Relaxed structures: Ti2AlC on AlSb(110)

The contact is strained to fit the semiconductor's face, in one or more orientations, and the learned potential PET-MAD chose the terminations. DFT then relaxed each cell, with the semiconductor's middle held.

A periodic cell with two interfaces (Al73C40Sb44Ti80), relaxed in r2SCAN:
237
Lattice="0 6.1803 0 -13.1104 0 0 3.2757 -2.1779 56.1655" pbc="T T T"
Al -8.74 0 1.093
Al -4.37 0 1.093
Al 0 0 1.093
Sb -10.925 1.545 1.093
Sb -6.555 1.545 1.093
Sb -2.185 1.545 1.093
Al -10.925 3.09 3.278
Al -6.555 3.09 3.278
Al -2.185 3.09 3.278
Sb -8.74 4.635 3.278
Sb -4.37 4.635 3.278
Sb 0 4.635 3.278
Al -8.74 0 5.463
Al -4.37 0 5.463
Al 0 0 5.463
Sb -10.925 1.545 5.463
Sb -6.555 1.545 5.463
Sb -2.185 1.545 5.463
Al -2.194 3.129 7.606
Sb -4.426 4.598 7.595
Al -10.961 3.065 7.695
Al -6.613 3.086 7.657
Sb -0.004 4.642 7.655
Sb -8.783 4.652 7.672
Al -4.436 0.028 9.692
Sb -2.259 1.471 9.675
Al -8.798 0.101 9.812
Al -0.098 -0.054 9.881
Sb -11.039 1.53 9.929
Sb -6.588 1.602 9.892
Al -2.42 2.878 11.878
Sb -0.261 4.36 11.919
Sb -8.765 4.714 11.926
Sb -4.305 4.774 11.894
Al -6.505 3.313 11.981
Al -10.829 3.03 12.147
Sb -11.991 0.471 14.33
Sb -2.314 1.645 14.326
Sb -9.013 1.991 14.405
Al -1.29 4.88 14.41
Al -9.543 5.231 14.415
Al -4.178 5.583 14.449
Sb -5.927 2.76 14.519
Al -11.922 3.414 14.471
Ti -2.34 0.022 16.632
Ti -4.929 1.256 16.637
Ti -2.299 3.186 16.649
Ti -7.596 -0.612 16.669
Ti -10.18 0.634 16.663
Ti 0.286 1.885 16.655
Ti -7.561 2.476 16.748
Ti -10.165 3.707 16.676
Ti -4.96 4.345 16.704
Ti 0.321 4.97 16.66
C -5.832 -0.372 17.78
C -0.585 0.251 17.77
C -8.442 0.833 17.836
C -3.189 1.5 17.772
C -11.075 2.085 17.795
C -5.811 2.692 17.848
C -0.587 3.347 17.79
C -8.438 3.951 17.82
C -3.205 4.59 17.81
C -11.062 5.179 17.801
Ti -4.077 -0.135 18.946
Ti -11.949 0.457 18.946
Ti -1.463 1.698 18.933
Ti -11.948 3.547 18.945
Ti -1.454 4.806 18.947
Ti -6.696 1.053 18.973
Ti -9.338 2.293 18.976
Ti -4.07 2.935 18.95
Ti -6.697 4.164 18.973
Ti -9.33 5.397 18.972
Al -7.601 -0.48 21.239
Al -2.349 0.158 21.224
Al -10.23 0.753 21.233
Al -4.965 1.389 21.233
Al 0.269 1.998 21.224
Al -7.6 2.611 21.234
Al -2.345 3.237 21.225
Al -10.226 3.847 21.233
Al -4.96 4.489 21.229
Al 0.273 5.09 21.225
Ti -9.339 -0.776 23.508
Ti -4.092 -0.153 23.508
Ti 1.149 0.462 23.508
Ti -6.716 1.079 23.509
Ti -1.471 1.7 23.508
Ti -9.339 2.314 23.508
Ti -4.091 2.937 23.507
Ti 1.149 3.552 23.509
Ti -6.715 4.17 23.508
Ti -1.471 4.79 23.506
C -5.836 -0.372 24.655
C -0.593 0.246 24.654
C -8.46 0.863 24.656
C -3.214 1.484 24.655
C -11.082 2.099 24.655
C -5.836 2.718 24.654
C -0.594 3.337 24.655
C -8.459 3.953 24.655
C -3.214 4.574 24.655
C -11.082 5.189 24.655
Ti -7.58 -0.589 25.803
Ti -2.336 0.031 25.802
Ti -10.204 0.646 25.803
Ti -4.957 1.266 25.802
Ti 0.285 1.884 25.803
Ti -7.58 2.501 25.803
Ti -2.336 3.121 25.803
Ti -10.202 3.737 25.802
Ti -4.958 4.356 25.802
Ti 0.285 4.974 25.803
Al -9.321 -0.893 28.083
Al -4.076 -0.275 28.084
Al 1.166 0.343 28.084
Al -6.698 0.961 28.083
Al -1.456 1.579 28.085
Al -9.321 2.197 28.083
Al -4.077 2.815 28.084
Al 1.167 3.433 28.084
Al -6.699 4.052 28.083
Al -1.454 4.669 28.085
Ti -7.586 -0.59 30.364
Ti -2.342 0.027 30.368
Ti -10.21 0.647 30.365
Ti -4.964 1.263 30.364
Ti 0.279 1.883 30.367
Ti -7.586 2.501 30.364
Ti -2.343 3.118 30.367
Ti -10.209 3.738 30.365
Ti -4.964 4.354 30.365
Ti 0.279 4.974 30.366
C -11.089 -0.989 31.514
C -5.845 -0.374 31.512
C -0.601 0.245 31.516
C -8.466 0.863 31.51
C -3.223 1.478 31.515
C -11.089 2.1 31.512
C -5.844 2.716 31.511
C -0.601 3.335 31.514
C -8.467 3.953 31.512
C -3.223 4.57 31.515
Ti -9.345 -0.774 32.659
Ti -4.105 -0.161 32.662
Ti 1.142 0.463 32.662
Ti -6.724 1.079 32.657
Ti -1.482 1.697 32.663
Ti -9.347 2.315 32.657
Ti -4.103 2.931 32.658
Ti 1.141 3.554 32.658
Ti -6.724 4.168 32.659
Ti -1.48 4.785 32.663
Al 0.258 -1.08 34.941
Al -7.597 -0.47 34.93
Al -2.366 0.141 34.941
Al -10.224 0.769 34.933
Al -4.984 1.374 34.938
Al 0.256 2.019 34.938
Al -7.618 2.612 34.935
Al -2.376 3.233 34.944
Al -10.233 3.848 34.934
Al -4.99 4.449 34.941
Ti -1.482 -1.4 37.224
Ti -9.332 -0.774 37.191
Ti -4.098 -0.178 37.212
Ti 1.155 0.506 37.195
Ti -6.72 1.089 37.209
Ti -1.49 1.691 37.216
Ti -9.345 2.319 37.214
Ti -4.118 2.902 37.235
Ti 1.14 3.559 37.216
Ti -6.734 4.138 37.209
C 2.046 -0.946 38.309
C -5.854 -0.393 38.34
C -0.592 0.263 38.36
C -8.45 0.865 38.355
C -3.247 1.443 38.389
C 2.041 2.13 38.39
C -5.858 2.7 38.378
C -0.61 3.33 38.37
C -8.472 3.936 38.381
C -3.237 4.537 38.379
Ti -7.57 -0.61 39.438
Ti 0.354 -1.143 39.459
Ti -2.365 -0.019 39.495
Ti -10.179 0.662 39.497
Ti -5.021 1.205 39.52
Ti 0.284 1.897 39.516
Ti -2.363 3.067 39.493
Ti -10.195 3.807 39.479
Ti -4.972 4.362 39.497
Ti -7.608 2.476 39.556
Sb -1.072 4.188 41.645
Al -4.125 -0.02 41.747
Al 1.521 0.119 41.731
Al -7.31 0.758 41.76
Sb -1.26 1.215 41.818
Sb -9.687 2.345 41.834
Sb -5.398 2.815 41.811
Sb -7.631 -0.651 44.047
Al -9.778 3.9 44.063
Sb -3.483 -0.619 44.297
Sb 1.252 -0.627 44.275
Al -5.528 3.909 44.265
Al -1.116 4.318 44.312
Al -7.685 0.81 46.313
Sb -9.758 2.479 46.333
Sb -1.094 2.46 46.253
Al -3.333 0.981 46.387
Al 1.165 0.99 46.365
Sb -5.556 2.401 46.421
Sb -7.663 -0.643 48.541
Sb -3.27 -0.637 48.517
Sb 1.087 -0.621 48.508
Al -9.834 4.009 48.524
Al -5.48 4.019 48.539
Al -1.088 3.987 48.486
Al -7.65 0.912 50.703
Al -3.28 0.912 50.703
Al 1.091 0.912 50.703
Sb -9.835 2.457 50.703
Sb -5.465 2.457 50.703
Sb -1.094 2.457 50.703
Sb -7.65 -0.633 52.888
Sb -3.28 -0.633 52.888
Sb 1.091 -0.633 52.888
Al -9.835 4.002 52.888
Al -5.465 4.002 52.888
Al -1.094 4.002 52.888
Al -7.65 0.912 55.073
Al -3.28 0.912 55.073
Al 1.091 0.912 55.073
Sb -9.835 2.457 55.073
Sb -5.465 2.457 55.073
Sb -1.094 2.457 55.073
